Relaxed crystal structures

CaAuSi (P63/mmc), relaxed in r2SCAN+rVV10:
{"group": "P6_3/mmc", "cell": {"a": 4.231, "c": 8.36}, "sites": [["Ca", "2a", 0, 0, 0], ["Au", "2d", "1/3", "2/3", 0.75], ["Si", "2c", "1/3", "2/3", 0.25]]}

Ca2Au2SiAs (P-6m2), relaxed in r2SCAN+rVV10:
{"group": "P-6m2", "cell": {"a": 4.289, "c": 8.259}, "sites": [["Ca", "2g", 0, 0, 0.2479], ["Au", "1c", "1/3", "2/3", 0], ["Si", "1e", "2/3", "1/3", 0], ["Au", "1f", "2/3", "1/3", 0.5], ["As", "1d", "1/3", "2/3", 0.5]]}

Ca2PtAuAs2 (P-6m2), relaxed in r2SCAN+rVV10:
{"group": "P-6m2", "cell": {"a": 4.278, "c": 8.208}, "sites": [["Ca", "2g", 0, 0, 0.24], ["Pt", "1c", "1/3", "2/3", 0], ["As", "1e", "2/3", "1/3", 0], ["Au", "1f", "2/3", "1/3", 0.5], ["As", "1d", "1/3", "2/3", 0.5]]}

Ca3Pt2AuAs3 (P-6m2), relaxed in r2SCAN+rVV10:
{"group": "P-6m2", "cell": {"a": 4.256, "c": 12.274}, "sites": [["Ca", "2g", 0, 0, 0.1726], ["Ca", "1b", 0, 0, 0.5], ["Au", "1e", "2/3", "1/3", 0], ["As", "1c", "1/3", "2/3", 0], ["Pt", "2h", "1/3", "2/3", 0.3348], ["As", "2i", "2/3", "1/3", 0.3338]]}

Ca5Pt3Au2As5 (P-6m2), relaxed in r2SCAN+rVV10:
{"group": "P-6m2", "cell": {"a": 4.261, "c": 20.539}, "sites": [["Ca", "2g", 0, 0, 0.0998], ["Ca", "2g", 0, 0, 0.2943], ["Ca", "1b", 0, 0, 0.5], ["Pt", "1c", "1/3", "2/3", 0], ["As", "1e", "2/3", "1/3", 0], ["Pt", "2i", "2/3", "1/3", 0.1976], ["As", "2h", "1/3", "2/3", 0.2013], ["Au", "2h", "1/3", "2/3", 0.4026], ["As", "2i", "2/3", "1/3", 0.3966]]}

Ca3Pt2AuAs3 (P-6m2), relaxed in PBEsol:
{"group": "P-6m2", "cell": {"a": 4.249, "c": 12.225}, "sites": [["Ca", "2g", 0, 0, 0.1732], ["Ca", "1b", 0, 0, 0.5], ["Au", "1e", "2/3", "1/3", 0], ["As", "1c", "1/3", "2/3", 0], ["Pt", "2h", "1/3", "2/3", 0.3349], ["As", "2i", "2/3", "1/3", 0.3347]]}
